Relaxed point defects in Zr3Cu3O (Fd-3m)

Each is one defect in a periodic cell, named by the atoms that it adds and removes. Nearby atoms may have rearranged, and its site needn't be the most stable one. Unless it was free, the lattice is the bulk crystal's, which may come from another functional.

One interstitial O atom (Cu48O17Zr48), relaxed in r2SCAN with the lattice free:
113
Lattice="0 0 -11.8325 11.8325 0 0 0 -11.8325 0" pbc="T T T"
Cu 2.434 -11.297 -11.324
Cu 0.538 -9.401 -11.324
Cu 8.354 -5.385 -11.318
Cu 6.451 -3.481 -11.318
Zr 10.36 -7.39 -11.022
Zr 4.445 -1.476 -11.022
Zr 5.089 -10.349 -10.366
Zr 9.716 -10.349 -10.366
Zr 7.403 -8.043 -10.366
Zr 1.486 -6.747 -10.366
Zr 3.792 -4.433 -10.366
Zr 11.013 -4.433 -10.366
Zr 1.486 -2.12 -10.366
Zr 7.403 -0.823 -10.366
Zr 4.445 -7.39 -9.709
Zr 10.36 -1.476 -9.709
Cu 0.538 -11.297 -9.407
Cu 2.434 -9.401 -9.407
Cu 6.451 -5.385 -9.414
Cu 8.354 -3.481 -9.414
Cu 2.968 -11.831 -8.894
O 8.884 -11.825 -8.884
Cu 0.004 -8.867 -8.894
O 5.921 -8.873 -8.884
O 2.962 -5.914 -8.884
Cu 8.876 -5.907 -8.892
O 0.01 -2.952 -8.884
Cu 5.929 -2.959 -8.892
Cu 9.403 -8.336 -8.365
Cu 11.305 -6.434 -8.365
Cu 3.5 -2.432 -8.365
Cu 5.402 -0.53 -8.365
Zr 7.403 -10.349 -8.052
Zr 1.486 -4.433 -8.052
Zr 10.365 -10.976 -7.404
Zr 4.44 -9.723 -7.404
Zr 2.113 -7.395 -7.404
Zr 6.746 -7.39 -7.408
Zr 4.445 -5.089 -7.408
Zr 10.36 -3.777 -7.408
Zr 0.86 -1.471 -7.404
Zr 8.059 -1.476 -7.408
Zr 1.486 -10.349 -6.764
Zr 7.403 -4.433 -6.756
Cu 11.299 -8.33 -6.469
Cu 9.403 -6.434 -6.463
Cu 5.402 -2.432 -6.463
Cu 3.506 -0.537 -6.469
O 2.992 -8.843 -5.956
O 11.813 -0.023 -5.956
Cu 5.931 -11.831 -5.931
Cu 8.874 -8.867 -5.931
Cu 0.004 -5.904 -5.931
O 5.921 -5.914 -5.926
Cu 2.968 -2.962 -5.931
O 8.884 -2.952 -5.926
Cu 8.361 -11.297 -5.398
Cu 6.444 -9.401 -5.398
Cu 2.434 -5.392 -5.398
Cu 0.538 -3.474 -5.398
Zr 4.44 -7.395 -5.076
Zr 10.365 -1.471 -5.076
O 1.486 -10.349 -4.45
Zr 3.801 -10.349 -4.45
Zr 11.004 -10.349 -4.45
Zr 1.486 -8.035 -4.45
Zr 7.403 -6.747 -4.45
Zr 5.089 -4.433 -4.45
Zr 9.716 -4.433 -4.45
Zr 7.403 -2.12 -4.45
Zr 1.486 -0.832 -4.45
Zr 10.365 -7.395 -3.823
Zr 4.44 -1.471 -3.823
Cu 6.444 -11.297 -3.501
Cu 8.361 -9.401 -3.501
Cu 0.538 -5.392 -3.501
Cu 2.434 -3.474 -3.501
Cu 8.874 -11.831 -2.968
Cu 5.931 -8.867 -2.968
Cu 2.968 -5.904 -2.968
O 8.884 -5.914 -2.973
Cu 0.004 -2.962 -2.968
O 5.921 -2.952 -2.973
O 11.813 -8.843 -2.943
O 2.992 -0.023 -2.943
Cu 3.506 -8.33 -2.43
Cu 5.402 -6.434 -2.436
Cu 9.403 -2.432 -2.436
Cu 11.299 -0.537 -2.43
Zr 1.486 -10.349 -2.135
Zr 7.403 -4.433 -2.144
Zr 4.44 -10.976 -1.495
Zr 10.365 -9.723 -1.495
Zr 0.86 -7.395 -1.495
Zr 8.059 -7.39 -1.491
Zr 10.36 -5.089 -1.491
Zr 4.445 -3.777 -1.491
Zr 2.113 -1.471 -1.495
Zr 6.746 -1.476 -1.491
Zr 7.403 -10.349 -0.847
Zr 1.486 -4.433 -0.847
Cu 5.402 -8.336 -0.534
Cu 3.5 -6.434 -0.534
Cu 11.305 -2.432 -0.534
Cu 9.403 -0.53 -0.534
Cu 0.004 -11.831 -0.005
O 5.921 -11.825 -0.015
Cu 2.968 -8.867 -0.005
O 8.884 -8.873 -0.015
O 0.01 -5.914 -0.015
Cu 5.929 -5.907 -0.007
O 2.962 -2.952 -0.015
Cu 8.876 -2.959 -0.007
